Relaxed structures: P-3m1 TiSe2(0001) on Fd-3m Bi2Ru2O7(111)

4 cells of TiSe2(0001) on 1 of Bi2Ru2O7(111), with [1-210] along [10-1]; the film is strained by +2.4% and +2.4% in the plane and −1.1% along its normal. The learned potential PET-MAD placed the film on the substrate, for up to three pairs of terminations. DFT then relaxed up to 6 Å on each side of the interface, with the rest of the substrate held and the rest of the film rigid, and the same atoms of each slab alone.

The interface (8 Bi, 28 O, 8 Ru, 16 Se and 8 Ti atoms), relaxed in r2SCAN+rVV10:
68
Lattice="7.2593 0 0 -3.6296 6.2867 0 0 0 35.84" pbc="T T F"
O 5.033 1.269 7.119
O 2.199 1.258 7.192
O 3.65 3.831 7.344
O 0.179 4.093 7.253
Bi 0.355 2.033 7.979
Ru 3.763 1.996 8.097
Bi -1.75 4.957 8.223
Bi 1.903 5.022 8.213
O -3.47 6.219 8.925
O 2.077 2.939 9.193
O 5.077 2.94 9.249
O 3.639 0.505 9.294
O -1.434 5.004 10.634
O 1.457 5.019 10.666
O -0.003 2.451 10.757
Ru 3.637 0 11.132
Bi 0.03 0.156 11.088
Ru 5.424 3.129 11.168
Ru 1.812 3.15 11.179
O 2.121 1.221 11.634
O 3.622 3.689 11.598
O 5.122 1.224 11.658
O -1.496 3.313 13.113
O 1.5 3.346 13.103
O -0.025 5.878 13.073
O 0.025 0.005 13.387
Bi 1.889 1.004 14.03
Bi 5.482 1.09 14.11
Ru 0.013 4.175 14.116
Bi 3.62 4.172 14.069
O 3.647 2.106 15
O -0.001 2.418 15.091
O -1.518 5.07 15.08
O 1.539 5.062 15.082
O 5.821 0.838 16.735
O 3.646 4.631 16.727
O 1.51 0.861 16.778
Ru 0.002 2.135 17.018
Ru -1.776 5.202 17.011
Ru 1.813 5.227 16.987
Bi 3.523 2.008 17.168
O 1.5 3.34 17.276
O -1.354 3.397 17.265
O 0.016 5.914 17.266
Se 0.015 2.035 19.732
Se -1.849 5.265 19.732
Se 1.877 5.264 19.723
Se 3.647 2.095 19.985
Ti 0.015 4.186 21.195
Ti 1.803 1.026 21.34
Ti 5.492 1.019 21.339
Ti 3.64 4.227 21.342
Se -1.765 3.163 22.738
Se 1.79 3.164 22.743
Se 0.014 6.241 22.744
Se -3.614 6.284 22.823
Se 0.013 2.105 25.78
Se 3.642 2.105 25.78
Se -1.802 5.248 25.78
Se 1.828 5.248 25.78
Ti 1.837 1.046 27.27
Ti 5.466 1.046 27.27
Ti 0.022 4.189 27.27
Ti 3.652 4.189 27.27
Se 0.015 0.009 28.756
Se 3.645 0.009 28.756
Se -1.799 3.152 28.756
Se 1.83 3.152 28.756

The strained slab of P-3m1 TiSe2(0001) alone (16 Se and 8 Ti atoms), relaxed in r2SCAN+rVV10:
24
Lattice="7.2593 0 0 -3.6296 6.2867 0 0 0 22.4" pbc="T T F"
Se 0.02 2.103 6.64
Se 3.652 2.113 6.642
Se 1.833 5.249 6.64
Se -1.792 5.253 6.642
Ti 1.833 1.07 8.131
Ti 5.484 1.084 8.131
Ti 0.036 4.239 8.13
Ti 3.657 4.201 8.13
Se 0.021 0.02 9.615
Se 3.648 0.012 9.617
Se -1.799 3.158 9.617
Se 1.837 3.162 9.615
Se 0.021 2.117 12.669
Se 3.651 2.117 12.669
Se -1.794 5.26 12.669
Se 1.836 5.26 12.669
Ti 1.845 1.058 14.159
Ti 5.475 1.058 14.159
Ti 0.03 4.201 14.159
Ti 3.66 4.201 14.159
Se 0.024 0.021 15.645
Se 3.654 0.021 15.645
Se -1.791 3.164 15.645
Se 1.839 3.164 15.645

The interface (8 Bi, 28 O, 8 Ru, 16 Se and 8 Ti atoms), relaxed in r2SCAN+rVV10:
68
Lattice="7.2593 0 0 -3.6296 6.2867 0 0 0 35.84" pbc="T T F"
O -1.335 5.053 6.949
O 1.497 5.06 6.927
O 0.074 2.598 6.968
Bi 3.403 6.183 6.967
Ru -1.693 3.223 7.333
O 5.162 1.256 7.392
Ru 1.819 3.17 7.394
O 3.666 3.843 7.38
Ru 0.018 6.275 7.394
O 2.302 1.332 7.849
O 3.614 6.281 9.047
O -1.49 3.326 9.24
O 1.535 3.338 9.287
O 0.022 5.948 9.286
Bi 1.84 1.062 10.11
Ru 0.012 4.2 10.219
Bi 5.561 1.068 10.372
Bi 3.681 4.293 10.384
O 3.661 2.12 10.866
O -0.034 2.484 11.255
O -1.491 5.014 11.259
O 1.513 5.06 11.261
O 5.776 0.886 12.685
O 3.629 4.594 12.66
O 1.476 0.872 12.793
Ru 0.018 2.099 13.243
Ru -1.796 5.265 13.188
Ru 1.796 5.26 13.187
Bi 3.577 1.973 13.354
O 0.014 5.855 13.45
O 1.49 3.352 13.737
O -1.477 3.353 13.759
O 2.32 5.381 15.043
O -0.051 1.579 15.053
O -2.272 5.435 15.058
O 3.634 2.035 15.536
Bi -1.777 3.512 16.098
Bi 1.824 3.573 16.146
Ru 0.056 0.077 16.188
O 0.029 4.874 16.653
O 3.624 4.527 17.049
O 5.849 0.812 17.164
Bi 3.717 0.572 17.331
O 1.311 0.725 17.287
Se 1.811 2.644 20.052
Se 5.423 2.645 20.051
Se -0.01 5.762 20.147
Se 3.617 5.787 20.076
Ti -0.009 1.616 21.585
Ti 3.615 1.618 21.601
Ti -1.893 4.732 21.562
Ti 1.845 4.73 21.577
Se 1.797 0.555 23.046
Se 5.428 0.556 23.045
Se -0.015 3.69 23.038
Se 3.615 3.69 23.087
Se 1.789 2.689 26.083
Se 5.418 2.689 26.083
Se -0.026 5.832 26.083
Se 3.604 5.832 26.083
Ti -0.017 1.63 27.572
Ti 3.613 1.63 27.572
Ti -1.831 4.773 27.572
Ti 1.798 4.773 27.572
Se 1.792 0.593 29.058
Se 5.421 0.593 29.058
Se -0.023 3.736 29.058
Se 3.606 3.736 29.058
